Relaxed point defects in Cu6Zn3Sn3Se4S8 (Cm)

Each is one defect in a periodic cell, named by the atoms that it adds and removes. Nearby atoms may have rearranged, and its site needn't be the most stable one. Unless it was free, the lattice is the bulk crystal's, which may come from another functional.

One interstitial Zn atom (Cu24S32Se16Sn12Zn13, charge +1, atomic moments summing to 0.7 μB), loosely relaxed in r2SCAN:
97
Lattice="7.7995 -7.7428 -0.0052 7.7995 7.7428 -0.0052 3.8983 0 16.5707" pbc="T T T"
Se 7.86 -3.872 1.258
S 11.661 -3.877 1.337
Se 3.977 -0.001 1.288
Se 11.804 0.002 1.275
Se 7.874 3.873 1.271
S 7.721 0.007 1.361
S 15.547 0.001 1.365
S 11.65 3.869 1.352
Zn 9.797 -3.972 2.732
Sn 9.732 0.077 2.727
Sn 5.828 -3.894 2.786
Sn 1.934 -0.02 2.801
Zn 5.877 0.017 2.828
Zn 13.712 0.021 2.826
Sn 5.838 3.852 2.784
Zn 9.796 3.898 2.789
S 9.744 -2.011 4.098
S 9.745 -5.755 4.224
S 5.78 -1.887 4.228
S 13.701 -1.887 4.226
S 9.746 2.02 4.217
S 9.744 5.738 4.238
S 5.837 1.883 4.268
S 13.65 1.883 4.268
Cu 7.72 -1.949 5.321
Cu 11.768 -1.943 5.332
Cu 7.81 -5.803 5.429
Cu 3.884 1.941 5.432
Cu 7.812 1.966 5.389
Cu 11.68 1.963 5.396
Cu 3.868 -1.936 5.469
Cu 7.822 5.808 5.464
Zn 9.736 -1.791 6.643
Se 7.768 -3.873 6.903
Se 11.716 -3.875 6.918
Se 3.733 0.013 6.863
Se 7.934 0.032 6.885
Se 11.55 0.03 6.875
Se 15.752 0.012 6.866
Se 7.699 3.859 6.879
Se 11.784 3.86 6.891
Sn 5.779 0.017 8.431
Sn 13.693 0.016 8.428
Sn 9.735 3.869 8.41
Zn 13.674 -3.856 8.515
Zn 13.635 3.891 8.511
Zn 9.753 7.678 8.499
Sn 9.733 -4.036 8.58
Zn 9.754 0.09 8.618
S 5.848 -1.988 9.903
S 13.648 -1.991 9.899
S 9.749 -1.925 9.894
S 5.837 2.021 9.923
S 13.673 2.026 9.914
S 9.75 5.815 9.902
S 9.754 -5.977 9.998
S 9.756 1.941 9.951
Cu 11.69 -2.034 11.093
Cu 7.799 -1.824 11.087
Cu 15.592 -1.842 11.09
Cu 7.775 1.845 11.117
Cu 15.581 1.821 11.148
Cu 11.731 2.062 11.115
Cu 11.699 5.688 11.093
Cu 11.717 -5.719 11.152
Se 7.881 -3.859 12.43
Se 3.984 -0.03 12.434
Se 11.776 0.004 12.403
Se 7.877 3.877 12.436
S 11.634 -3.863 12.476
S 7.741 -0.001 12.458
S 15.534 -0.027 12.475
S 11.638 3.879 12.487
Zn 9.805 -3.871 13.947
Sn 13.617 -3.878 13.91
Zn 5.917 -0.015 13.944
Sn 9.718 -0.003 13.899
Zn 13.698 -0.01 13.938
Sn 17.519 -0.009 13.906
Zn 9.803 3.87 13.95
Sn 13.62 3.868 13.912
S 9.757 -5.761 15.346
S 13.655 1.875 15.349
S 9.752 1.979 15.346
S 9.754 -1.983 15.351
S 5.862 -1.89 15.363
S 13.649 -1.888 15.355
S 5.853 1.872 15.351
S 9.757 5.754 15.36
Cu 11.7 -5.937 16.542
Cu 15.599 -2.052 16.536
Cu 11.696 -1.804 16.54
Cu 11.696 1.819 16.538
Cu 7.8 2.045 16.537
Cu 15.606 2.057 16.534
Cu 11.706 5.935 16.544
Cu 7.807 -2.055 16.55

One interstitial Sn atom (Cu24S32Se16Sn13Zn12, charge +2), loosely relaxed in r2SCAN:
97
Lattice="7.7995 -7.7428 -0.0052 7.7995 7.7428 -0.0052 3.8983 0 16.5707" pbc="T T T"
Se 11.788 -0.001 1.248
Se 7.874 -3.868 1.255
S 11.646 -3.874 1.334
Se 3.97 0.001 1.257
S 7.732 0.007 1.332
S 15.552 0.003 1.335
Se 7.893 3.868 1.263
S 11.633 3.863 1.344
Zn 9.796 -3.989 2.744
Sn 5.827 -3.892 2.741
Sn 9.732 0.101 2.698
Sn 5.845 3.853 2.737
Sn 1.935 -0.021 2.769
Zn 5.881 0.02 2.77
Zn 13.707 0.017 2.765
Zn 9.797 3.897 2.803
S 9.74 -1.985 4.079
S 9.742 -5.78 4.234
S 5.742 -1.879 4.172
S 13.733 -1.882 4.172
S 5.832 1.884 4.208
S 13.649 1.88 4.204
S 9.739 2.013 4.24
S 9.74 5.755 4.234
Cu 7.611 -1.971 5.335
Cu 11.865 -1.964 5.336
Cu 7.775 2.059 5.344
Cu 11.706 2.061 5.342
Cu 7.786 -5.835 5.386
Cu 3.86 -1.916 5.441
Cu 3.901 1.913 5.391
Cu 7.823 5.825 5.437
Sn 9.739 -1.818 6.777
Se 7.647 -3.986 6.915
Se 11.828 -3.988 6.934
Se 3.78 0.006 6.879
Se 15.706 0.004 6.887
Se 7.763 0.187 6.908
Se 11.722 0.187 6.893
Se 7.699 3.904 6.884
Se 11.777 3.905 6.895
Sn 9.731 3.903 8.412
Sn 5.736 0.002 8.491
Sn 13.732 0 8.485
Zn 5.913 3.855 8.546
Zn 13.589 3.858 8.538
Zn 9.756 7.654 8.489
Sn 9.728 -4.108 8.601
Zn 9.764 0.193 8.649
S 5.858 -1.987 9.909
S 13.648 -1.99 9.905
S 9.755 -1.931 9.937
S 5.847 1.977 9.939
S 13.668 1.978 9.931
S 9.753 5.828 9.919
S 9.761 -6.035 10.034
S 9.754 1.994 9.987
Cu 11.687 -2.034 11.117
Cu 7.815 -1.826 11.109
Cu 15.591 -1.845 11.103
Cu 7.774 1.842 11.149
Cu 11.734 2.058 11.141
Cu 11.706 5.689 11.106
Cu 11.726 -5.744 11.178
Cu 15.583 1.799 11.169
Se 7.879 -3.87 12.421
Se 11.775 0.001 12.411
Se 7.869 3.878 12.437
S 11.639 -3.873 12.471
Se 3.993 -0.043 12.453
S 7.743 -0.005 12.47
S 15.533 -0.041 12.492
S 11.648 3.881 12.488
Zn 9.807 -3.875 13.942
Sn 13.614 -3.875 13.917
Sn 9.718 -0.007 13.908
Zn 13.695 -0.013 13.944
Sn 17.519 -0.015 13.922
Zn 9.806 3.868 13.946
Sn 13.624 3.868 13.918
Zn 5.927 -0.014 13.962
S 9.756 -5.759 15.344
S 9.754 -1.991 15.347
S 13.656 1.873 15.344
S 9.753 1.98 15.342
S 5.865 -1.895 15.363
S 13.646 -1.889 15.354
S 5.855 1.879 15.351
S 9.756 5.744 15.363
Cu 11.7 -5.925 16.531
Cu 7.809 -2.063 16.545
Cu 15.596 -2.056 16.527
Cu 11.694 -1.809 16.53
Cu 11.698 1.823 16.524
Cu 7.803 2.054 16.528
Cu 15.603 2.054 16.523
Cu 11.708 5.926 16.536

One interstitial Sn atom (Cu24S32Se16Sn13Zn12, charge +1, atomic moments summing to 0.8 μB), loosely relaxed in r2SCAN:
97
Lattice="7.7995 -7.7428 -0.0052 7.7995 7.7428 -0.0052 3.8983 0 16.5707" pbc="T T T"
Se 3.968 0.006 1.244
Se 11.786 0.004 1.236
Se 7.869 -3.865 1.264
S 11.651 -3.868 1.344
S 7.734 0.01 1.324
S 15.552 0.008 1.323
Se 7.893 3.874 1.271
S 11.64 3.867 1.355
Sn 9.729 0.089 2.709
Sn 5.827 -3.879 2.766
Zn 9.796 -3.939 2.756
Sn 1.933 -0.009 2.767
Zn 5.883 0.027 2.757
Zn 13.706 0.024 2.754
Sn 5.841 3.869 2.761
Zn 9.801 3.904 2.811
S 9.739 -1.96 4.105
S 9.743 -5.766 4.217
S 5.749 -1.852 4.164
S 13.725 -1.855 4.167
S 5.846 1.878 4.193
S 13.637 1.873 4.192
S 9.741 2.015 4.229
S 9.741 5.768 4.23
Cu 7.634 -1.891 5.337
Cu 11.841 -1.894 5.344
Cu 11.7 2.04 5.35
Cu 7.789 -5.827 5.369
Cu 3.865 -1.908 5.437
Cu 3.901 1.919 5.371
Cu 7.782 2.038 5.35
Cu 7.82 5.836 5.433
Se 7.562 -3.936 6.806
Se 11.906 -3.945 6.83
Sn 9.733 -2.004 6.931
Se 3.771 0.018 6.877
Se 15.713 0.017 6.885
Se 7.793 0.167 6.913
Se 11.689 0.164 6.897
Se 7.711 3.901 6.865
Se 11.768 3.902 6.879
Sn 9.732 3.876 8.377
Zn 13.691 -3.863 8.49
Sn 5.756 0.024 8.459
Sn 13.714 0.021 8.456
Zn 13.614 3.885 8.494
Zn 9.756 7.607 8.506
Sn 9.724 -4.308 8.712
Zn 9.766 0.187 8.679
S 5.846 -1.969 9.888
S 13.654 -1.975 9.881
S 9.748 -1.824 9.945
S 5.847 1.999 9.915
S 13.668 2 9.91
S 9.747 5.768 9.908
S 9.752 2.012 9.985
S 9.766 -6.272 10.193
Cu 11.691 -2.021 11.085
Cu 7.798 -1.8 11.086
Cu 15.587 -1.845 11.096
Cu 7.768 1.844 11.142
Cu 11.737 2.06 11.132
Cu 11.701 5.686 11.095
Cu 11.756 -5.766 11.195
Cu 15.547 1.778 11.193
Se 7.88 -3.861 12.399
S 11.639 -3.867 12.446
Se 11.79 0.008 12.425
Se 7.868 3.878 12.436
Se 4.026 -0.072 12.497
S 15.504 -0.069 12.531
S 7.731 0.007 12.486
S 11.647 3.88 12.486
Zn 9.811 -3.87 13.924
Sn 13.608 -3.873 13.902
Sn 9.724 0 13.896
Sn 17.52 -0.015 13.912
Zn 9.806 3.873 13.944
Sn 13.63 3.869 13.905
Zn 5.944 -0.018 14.007
Zn 13.681 -0.018 13.991
S 9.757 -5.751 15.333
S 9.755 -1.988 15.335
S 9.755 1.985 15.34
S 5.873 -1.914 15.379
S 13.639 -1.909 15.369
S 5.854 1.897 15.361
S 13.659 1.89 15.355
S 9.758 5.747 15.361
Cu 11.694 -5.914 16.531
Cu 7.823 -2.069 16.549
Cu 15.599 -2.06 16.528
Cu 11.683 -1.814 16.536
Cu 11.697 1.832 16.526
Cu 7.808 2.067 16.531
Cu 15.613 2.067 16.526
Cu 11.707 5.924 16.537

Se in place of one Cu atom (Cu23S32Se17Sn12Zn12, charge +1), relaxed in r2SCAN:
96
Lattice="7.7995 -7.7428 -0.0052 7.7995 7.7428 -0.0052 3.8983 0 16.5707" pbc="T T T"
Cu 7.806 -5.904 0.005
Cu 3.901 -2.029 0.013
Cu 11.705 -2.039 0.019
Cu 7.842 -1.784 -0.003
Cu 7.806 1.834 0.007
Cu 3.906 2.063 -0.002
Cu 11.704 2.069 -0.007
Cu 7.771 5.952 0.011
Se 7.891 -3.847 1.289
Se 3.987 0.022 1.313
Se 11.779 0.022 1.303
Se 7.882 3.891 1.294
S 11.645 -3.863 1.376
S 7.757 0.022 1.389
S 15.538 0.028 1.383
S 11.643 3.887 1.374
Sn 5.839 -3.867 2.791
Zn 9.8 -3.859 2.83
Sn 1.934 0.011 2.806
Zn 5.908 0.006 2.838
Sn 9.74 0.005 2.813
Zn 13.695 0.009 2.832
Sn 5.837 3.875 2.799
Zn 9.799 3.869 2.831
S 9.752 -5.742 4.246
S 9.74 -1.986 4.249
S 5.869 -1.887 4.241
S 13.647 -1.881 4.234
S 5.856 1.891 4.25
S 13.647 1.895 4.242
S 9.74 5.76 4.234
S 9.75 1.992 4.255
Cu 7.801 -5.789 5.404
Cu 3.904 -1.949 5.365
Cu 7.802 -1.938 5.444
Cu 11.698 -1.939 5.396
Cu 3.905 1.937 5.418
Cu 7.802 1.936 5.427
Cu 11.701 1.917 5.423
Cu 7.797 5.813 5.412
Se 3.873 -0.03 6.81
Se 11.596 -0.028 6.847
Se 15.695 0.012 6.834
Se 11.751 3.881 6.839
Se 7.706 -3.883 6.894
Se 11.798 -3.869 6.853
Se 7.903 0.004 6.886
Se 7.697 3.879 6.86
Sn 9.768 -3.8 8.373
Zn 5.808 -3.747 8.421
Sn 13.645 -0.078 8.366
Sn 5.86 0.002 8.4
Sn 9.725 3.85 8.387
Zn 9.808 7.625 8.358
Zn 13.653 -3.877 8.466
Zn 9.774 -0.023 8.48
S 10.043 -5.904 9.717
S 13.289 2.015 9.732
S 5.858 -1.955 9.901
S 13.648 -2.015 9.897
S 9.741 -1.895 9.911
S 9.72 1.881 9.868
S 5.873 1.982 9.868
S 9.756 5.823 9.858
Se 15.495 1.396 10.487
Cu 11.789 -5.675 11.15
Cu 11.692 -2.041 11.091
Cu 15.612 -1.994 11.085
Cu 7.798 -1.838 11.144
Cu 7.791 1.803 11.085
Cu 11.692 5.716 11.076
Cu 11.555 2.089 11.201
Se 3.978 0.004 12.429
Se 11.75 0.006 12.423
Se 7.884 -3.817 12.515
S 11.63 -3.843 12.499
S 15.536 -0.197 12.497
S 7.732 0.008 12.48
Se 7.895 3.798 12.46
S 11.64 3.931 12.514
Sn 13.62 -3.859 13.932
Sn 9.697 0.02 13.939
Sn 17.554 0.049 13.949
Zn 9.79 -3.807 14.005
Zn 5.911 0.014 13.969
Zn 13.651 0.046 13.967
Zn 9.819 3.898 13.997
Sn 13.645 3.93 13.951
S 9.76 -5.726 15.387
S 9.771 -1.936 15.41
S 13.679 -1.856 15.356
S 5.838 -1.841 15.41
S 5.855 1.9 15.375
S 13.654 1.913 15.364
S 9.764 2.003 15.381
S 9.739 5.801 15.375

Cu in place of one S atom (Cu25S31Se16Sn12Zn12, charge -1), loosely relaxed in r2SCAN:
96
Lattice="7.7995 -7.7428 -0.0052 7.7995 7.7428 -0.0052 3.8983 0 16.5707" pbc="T T T"
Se 7.897 -3.866 1.299
Se 3.978 0.012 1.305
Se 11.781 0.009 1.298
Se 7.886 3.881 1.288
S 11.632 -3.858 1.365
S 7.741 0.001 1.38
S 15.556 0.01 1.375
S 11.649 3.885 1.365
Sn 5.839 -3.852 2.814
Sn 1.939 0.024 2.826
Zn 5.897 0.022 2.846
Sn 9.732 0.024 2.812
Zn 13.705 0.012 2.83
Sn 5.829 3.885 2.807
Zn 9.801 3.902 2.844
Zn 9.807 -3.84 2.865
S 13.645 -1.864 4.243
S 13.649 1.892 4.239
S 9.739 2.006 4.242
S 9.77 -5.742 4.259
S 5.843 -1.859 4.258
S 9.772 -1.941 4.266
S 5.846 1.906 4.256
S 9.727 5.793 4.262
Cu 7.809 -5.892 5.413
Cu 7.799 -1.803 5.437
Cu 11.694 1.843 5.406
Cu 7.79 1.946 5.436
Cu 11.723 -1.86 5.471
Cu 3.895 -1.804 5.452
Cu 3.919 1.934 5.47
Cu 7.775 5.87 5.462
Se 7.78 -3.859 6.725
Se 11.658 3.875 6.725
Se 7.7 3.91 6.848
Se 11.756 -3.829 6.862
Se 7.815 0.073 6.929
Se 11.731 0.036 6.972
Se 15.602 0.026 6.964
Se 3.931 0.058 6.952
Zn 5.816 -3.663 8.025
Zn 9.751 0.01 8.346
Sn 9.731 -3.836 8.388
Zn 13.642 -3.702 8.447
Zn 1.994 0.003 8.35
Sn 9.705 3.906 8.392
Sn 13.67 0.353 8.709
Sn 5.887 -0.074 8.84
S 9.755 -5.844 9.83
S 9.715 -1.865 9.847
S 9.746 1.9 9.837
S 13.637 -1.867 9.856
S 5.854 2.266 9.888
S 9.753 5.876 9.854
S 5.826 -3.004 10.142
Cu 13.683 2.499 10.107
Cu 11.673 -2.042 11.029
Cu 7.73 -1.937 10.971
Cu 15.586 -1.838 11.036
Cu 11.676 5.59 11.023
Cu 11.703 -5.665 11.053
Cu 7.78 1.852 11.058
Cu 15.915 1.837 11.319
Cu 11.355 2.067 11.35
Se 3.998 -0.038 12.302
S 7.719 -0.049 12.346
Se 11.785 -0.018 12.397
Se 7.899 3.886 12.438
Se 7.935 -3.877 12.532
S 11.621 -3.844 12.467
S 15.545 -0.046 12.464
S 11.562 3.89 12.615
Sn 13.615 -3.869 13.87
Zn 5.91 -0.007 13.862
Sn 9.675 -0.011 13.856
Zn 13.709 0.001 13.946
Sn 17.571 -0.015 13.868
Zn 9.87 -3.88 14.02
Sn 13.609 3.856 13.954
Zn 9.733 3.87 14.062
S 5.863 -1.86 15.342
S 13.649 -1.89 15.341
S 5.853 1.868 15.307
S 9.782 -5.79 15.368
S 9.759 -1.958 15.364
S 9.723 1.938 15.374
S 13.655 1.862 15.38
S 9.754 5.794 15.393
Cu 11.731 -5.924 16.56
Cu 7.801 -2.04 16.562
Cu 15.587 -2.041 16.557
Cu 11.703 -1.818 16.56
Cu 11.681 1.817 16.562
Cu 7.763 2.06 16.564
Cu 15.62 2.058 16.559
Cu 11.72 5.937 16.561

Cu in place of one S atom (Cu25S31Se16Sn12Zn12, charge -3), loosely relaxed in r2SCAN:
96
Lattice="7.7995 -7.7428 -0.0052 7.7995 7.7428 -0.0052 3.8983 0 16.5707" pbc="T T T"
Cu 12.009 2.01 0.213
Cu 7.457 1.71 0.259
Se 8.021 -3.848 1.125
S 11.382 -3.821 1.117
Se 8.112 3.778 1.155
Se 4.019 -0.016 1.327
S 11.545 3.879 1.316
S 15.518 -0.051 1.383
Se 11.866 -0.006 1.444
S 7.645 -0.087 1.556
Sn 5.782 3.921 2.598
Sn 5.888 -3.826 2.687
Zn 9.788 -3.874 2.774
Sn 1.931 -0.014 2.765
Sn 9.73 -0.004 2.845
Zn 9.809 3.837 2.855
Zn 5.817 0.007 3.034
Zn 13.771 0.006 2.987
S 9.749 -5.756 4.216
S 9.75 5.747 4.241
S 9.756 -2.02 4.257
S 5.843 -1.901 4.345
S 13.673 -1.862 4.327
S 5.838 1.919 4.296
S 13.682 1.925 4.276
S 9.758 1.981 4.3
Cu 7.83 -5.813 5.441
Cu 11.705 -1.933 5.431
Cu 3.881 1.936 5.427
Cu 7.79 1.941 5.437
Cu 11.731 1.926 5.434
Cu 7.827 5.813 5.445
Cu 3.877 -1.939 5.455
Cu 7.82 -1.933 5.451
Se 7.718 -3.881 6.887
Se 11.77 -3.878 6.888
Se 3.785 -0.001 6.901
Se 7.899 0.001 6.917
Se 11.6 -0.006 6.905
Se 15.71 -0.002 6.918
Se 7.714 3.872 6.886
Se 11.771 3.861 6.894
Sn 9.749 -3.891 8.417
Sn 5.841 -0.011 8.412
Sn 13.648 -0.023 8.414
Sn 9.73 3.849 8.421
Zn 13.648 -3.897 8.475
Zn 9.754 -0.009 8.529
Zn 17.56 -0.022 8.536
Zn 13.652 3.859 8.476
S 9.776 -5.848 9.894
S 5.853 -2.002 9.877
S 13.668 -2.014 9.879
S 9.759 -1.932 9.889
S 9.736 1.898 9.9
S 5.861 1.966 9.888
S 13.653 1.975 9.876
S 9.778 5.801 9.901
Cu 11.734 -5.694 11.113
Cu 11.726 -2.166 11.095
Cu 15.607 -1.967 11.108
Cu 7.794 -1.898 11.085
Cu 7.776 1.856 11.13
Cu 15.609 1.908 11.062
Cu 11.698 2.124 11.07
Cu 11.732 5.614 11.127
Se 11.678 -0.01 12.252
S 15.619 -0.012 12.305
Se 3.946 -0.042 12.359
S 7.763 -0.042 12.399
Se 7.796 -3.884 12.479
S 11.704 -3.924 12.512
Se 7.798 3.822 12.508
S 11.725 3.841 12.555
Zn 13.698 -0.103 13.497
Zn 9.823 -3.889 13.805
Zn 9.794 3.864 13.834
Zn 5.912 -0.143 13.851
Sn 17.523 -0.056 13.89
Sn 9.699 -0.048 13.891
Sn 13.635 3.542 14.207
Sn 13.591 -3.762 14.366
S 9.758 -5.777 15.309
S 9.749 -2.028 15.333
S 5.844 -1.948 15.28
S 5.843 1.591 15.31
S 9.747 1.957 15.321
S 9.707 5.723 15.36
S 13.62 -0.795 15.6
Cu 13.652 1.437 15.607
Cu 15.477 -1.916 16.442
Cu 11.71 -5.977 16.522
Cu 7.771 -2.048 16.513
Cu 11.696 -1.742 16.47
Cu 7.761 2.013 16.488
Cu 11.694 5.876 16.52

Cu in place of one Se atom (Cu25S32Se15Sn12Zn12, charge +1), loosely relaxed in r2SCAN:
96
Lattice="7.7995 -7.7428 -0.0052 7.7995 7.7428 -0.0052 3.8983 0 16.5707" pbc="T T T"
Se 7.868 -3.873 1.303
Se 3.988 0.002 1.291
Se 11.757 0.001 1.29
Se 7.871 3.876 1.3
S 11.633 -3.875 1.381
S 7.742 0.001 1.379
S 15.524 0 1.354
S 11.636 3.875 1.379
Sn 5.824 -3.866 2.807
Zn 9.781 -3.853 2.834
Sn 1.927 -0.003 2.752
Zn 5.903 -0.004 2.839
Sn 9.72 -0.001 2.817
Zn 13.676 -0.001 2.808
Sn 5.825 3.857 2.801
Zn 9.783 3.852 2.831
S 9.772 -5.79 4.261
S 9.741 -1.994 4.274
S 5.848 -1.884 4.273
S 13.603 -1.871 4.251
S 5.85 1.878 4.273
S 13.612 1.862 4.261
S 9.743 1.994 4.274
S 9.771 5.786 4.265
Cu 7.805 -5.649 5.265
Cu 7.798 5.637 5.254
Cu 7.793 -1.962 5.468
Cu 3.922 -1.936 5.466
Cu 11.676 -1.896 5.477
Cu 3.92 1.936 5.459
Cu 11.677 1.9 5.477
Cu 7.796 1.961 5.467
Cu 15.914 -0.008 6.665
Se 7.687 -3.942 6.91
Se 11.783 -3.869 6.888
Se 3.698 0.002 6.886
Se 7.883 0 6.892
Se 11.688 0.002 6.923
Se 7.688 3.94 6.907
Se 11.777 3.869 6.891
Sn 13.905 -0.002 8.262
Sn 9.758 -3.876 8.42
Sn 5.809 -0.001 8.412
Sn 9.763 3.874 8.413
Zn 13.62 -3.828 8.533
Zn 9.808 -0.002 8.484
Zn 13.618 3.825 8.533
Zn 17.575 -0.001 8.601
S 13.643 -1.917 9.841
S 13.641 1.913 9.842
S 9.73 -5.842 9.911
S 5.843 -1.98 9.87
S 9.735 -1.899 9.868
S 9.732 1.898 9.866
S 5.844 1.979 9.872
S 9.728 5.838 9.908
Cu 11.706 -5.702 11.095
Cu 11.687 -2.02 11.068
Cu 7.787 -1.828 11.089
Cu 15.553 -1.829 11.081
Cu 7.785 1.833 11.093
Cu 15.551 1.826 11.08
Cu 11.682 2.024 11.066
Cu 11.699 5.704 11.09
Se 7.87 -3.871 12.407
S 11.64 -3.853 12.44
Se 3.97 0 12.42
Se 11.772 0.001 12.405
Se 7.869 3.874 12.409
S 11.637 3.858 12.437
S 7.736 0.001 12.457
S 15.529 -0.001 12.459
Zn 9.807 -3.868 13.93
Sn 13.614 -3.872 13.896
Zn 5.906 -0.001 13.941
Sn 9.715 -0.002 13.904
Zn 13.699 -0.003 13.938
Sn 17.505 -0.002 13.901
Zn 9.806 3.864 13.929
Sn 13.61 3.868 13.893
S 9.748 -5.753 15.349
S 13.646 1.889 15.35
S 9.748 5.749 15.35
S 9.754 -1.988 15.353
S 5.851 -1.89 15.354
S 13.647 -1.891 15.352
S 5.849 1.887 15.353
S 9.754 1.986 15.352
Cu 11.693 -5.919 16.547
Cu 7.798 -2.058 16.549
Cu 15.596 -2.061 16.549
Cu 7.799 2.063 16.548
Cu 15.593 2.06 16.549
Cu 11.695 5.923 16.541
Cu 11.699 -1.816 16.557
Cu 11.699 1.817 16.557

Cu in place of one Se atom (Cu25S32Se15Sn12Zn12, charge -1), loosely relaxed in r2SCAN:
96
Lattice="7.7995 -7.7428 -0.0052 7.7995 7.7428 -0.0052 3.8983 0 16.5707" pbc="T T T"
Se 7.818 -3.831 1.26
S 11.667 -3.849 1.336
Se 4.023 0.001 1.287
Se 11.766 0.001 1.309
S 15.515 0.002 1.336
Se 7.818 3.834 1.256
S 11.671 3.847 1.335
S 7.74 0.001 1.427
Zn 9.778 -3.759 2.71
Sn 1.926 0.002 2.729
Zn 9.779 3.761 2.705
Sn 5.814 -3.846 2.843
Zn 13.688 -0.002 2.826
Sn 5.812 3.837 2.839
Zn 5.893 -0.004 2.901
Sn 9.731 0.001 2.865
S 9.731 -5.66 4.039
S 9.733 5.662 4.036
S 9.726 -2.002 4.275
S 5.805 -1.871 4.341
S 13.604 -1.875 4.258
S 5.805 1.866 4.34
S 13.606 1.865 4.265
S 9.729 2.007 4.273
Cu 7.824 -5.647 5.224
Cu 7.825 5.643 5.219
Cu 3.781 -1.91 5.418
Cu 3.783 1.915 5.415
Cu 7.777 -1.933 5.525
Cu 11.675 -1.935 5.499
Cu 7.782 1.935 5.522
Cu 11.674 1.934 5.501
Se 2.666 0.002 6.46
Cu 16.016 -0.002 6.783
Se 7.746 -3.972 6.899
Se 11.826 -3.93 6.893
Se 11.662 -0.001 6.925
Se 11.823 3.93 6.891
Se 7.746 3.974 6.899
Se 7.822 0.001 6.961
Sn 13.944 -0.004 8.189
Sn 9.803 -3.898 8.421
Sn 5.518 0 8.372
Zn 9.749 -0.001 8.442
Sn 9.804 3.893 8.418
Zn 13.691 -3.865 8.565
Zn 13.689 3.86 8.559
Zn 2.423 -0.001 8.798
S 13.692 -1.911 9.818
S 13.692 1.906 9.814
S 5.961 -2.024 9.915
S 9.806 -1.907 9.86
S 9.804 1.905 9.859
S 5.964 2.02 9.921
S 9.822 -5.816 9.986
S 9.821 5.813 9.981
Cu 11.758 -2.024 11.038
Cu 11.759 2.03 11.033
Cu 11.833 -5.657 11.114
Cu 7.888 -1.827 11.087
Cu 15.597 -1.82 11.073
Cu 7.892 1.834 11.096
Cu 15.593 1.831 11.074
Cu 11.832 5.656 11.109
Se 7.918 -3.876 12.427
Se 4.029 -0.002 12.405
Se 11.806 0.002 12.389
Se 7.92 3.886 12.427
S 11.689 -3.825 12.476
S 7.78 0 12.452
S 15.562 0.003 12.455
S 11.688 3.827 12.473
Zn 9.849 -3.866 13.936
Sn 13.662 -3.861 13.905
Zn 5.952 -0.004 13.938
Sn 9.75 -0.002 13.882
Zn 13.727 -0.002 13.925
Sn 17.551 -0.002 13.873
Zn 9.85 3.866 13.936
Sn 13.662 3.858 13.902
S 9.773 -5.763 15.334
S 9.773 -1.975 15.343
S 9.772 1.975 15.341
S 9.774 5.762 15.338
S 5.872 -1.892 15.362
S 13.67 -1.872 15.36
S 5.868 1.887 15.359
S 13.669 1.871 15.358
Cu 11.708 -5.906 16.55
Cu 15.629 -2.031 16.532
Cu 11.712 -1.769 16.545
Cu 11.711 1.77 16.546
Cu 15.628 2.03 16.533
Cu 7.82 2.061 16.549
Cu 11.712 5.913 16.547
Cu 7.822 -2.06 16.551

Cu in place of one Se atom (Cu25S32Se15Sn12Zn12, charge -3), loosely relaxed in r2SCAN:
96
Lattice="7.7995 -7.7428 -0.0052 7.7995 7.7428 -0.0052 3.8983 0 16.5707" pbc="T T T"
Cu 7.808 -5.907 0.04
Cu 7.934 -1.79 -0.005
Cu 7.939 6.035 0.079
Cu 3.733 -0.102 0.828
Se 7.888 -3.841 1.315
Se 11.785 -0.015 1.31
Se 7.897 3.895 1.253
S 11.648 -3.873 1.411
S 7.75 0.012 1.363
S 11.669 3.811 1.409
S 15.394 0.083 1.472
Zn 5.532 0.104 2.316
Sn 2.061 0.034 2.712
Sn 5.848 -3.836 2.849
Sn 9.711 -0.006 2.761
Sn 5.867 3.864 2.811
Zn 9.78 -3.903 2.897
Zn 13.648 0.031 2.904
Zn 9.774 3.915 2.851
S 5.767 -1.785 4.149
S 5.792 1.826 4.154
S 9.707 1.981 4.231
S 9.668 -5.702 4.331
S 9.704 -1.977 4.257
S 13.599 -1.9 4.278
S 13.591 1.926 4.312
S 9.679 5.712 4.296
Cu 3.875 -1.954 5.411
Cu 11.647 -1.962 5.445
Cu 7.69 -1.903 5.352
Cu 3.883 1.946 5.395
Cu 7.716 1.902 5.357
Cu 7.739 -5.775 5.512
Cu 11.623 1.955 5.45
Cu 7.747 5.772 5.464
Se 11.753 -3.891 6.906
Se 7.67 -3.815 6.903
Se 3.793 -0.002 6.854
Se 7.836 -0.008 6.86
Se 11.584 -0.011 6.869
Se 15.657 -0.014 6.88
Se 7.676 3.816 6.885
Se 11.758 3.877 6.918
Sn 9.709 -3.898 8.426
Sn 5.81 -0.042 8.402
Zn 9.709 -0.042 8.447
Sn 13.622 -0.025 8.402
Sn 9.708 3.85 8.417
Zn 13.632 -3.909 8.487
Zn 17.542 -0.019 8.463
Zn 13.633 3.858 8.521
S 9.715 1.838 9.839
S 9.747 -5.891 9.885
S 5.847 -1.986 9.913
S 13.647 -2.01 9.875
S 9.735 -1.904 9.873
S 5.846 1.933 9.884
S 13.66 1.939 9.878
S 9.751 5.845 9.869
Cu 11.681 1.941 11.014
Cu 11.697 -5.796 11.096
Cu 11.68 -2.077 11.069
Cu 7.792 -1.892 11.142
Cu 15.602 -1.864 11.072
Cu 7.791 1.795 11.095
Cu 15.589 1.814 11.116
Cu 11.691 5.66 11.117
S 11.58 3.758 12.332
Se 7.827 -3.922 12.432
S 11.658 -3.926 12.409
Se 11.795 -0.05 12.406
Se 7.882 3.846 12.413
Se 4.072 -0.056 12.509
S 7.756 -0.024 12.493
S 15.595 -0.042 12.453
Zn 9.773 -3.948 13.818
Sn 13.614 -3.811 13.892
Sn 9.747 -0.027 13.928
Zn 13.751 0.045 13.932
Sn 17.561 -0.036 13.931
Zn 9.884 3.869 13.862
Zn 6.017 0.047 14.102
Sn 13.481 4.15 14.095
S 9.795 -5.77 15.335
S 9.951 -2.08 15.267
S 13.759 -1.852 15.343
S 13.702 1.853 15.307
S 9.839 1.996 15.322
S 5.883 2.026 15.406
S 9.894 5.723 15.373
S 6.215 -1.193 16.024
Cu 8.103 -2.347 16.447
Cu 15.711 -2.07 16.547
Cu 11.794 1.806 16.54
Cu 15.625 2.035 16.503
Cu 7.918 2.225 16.451
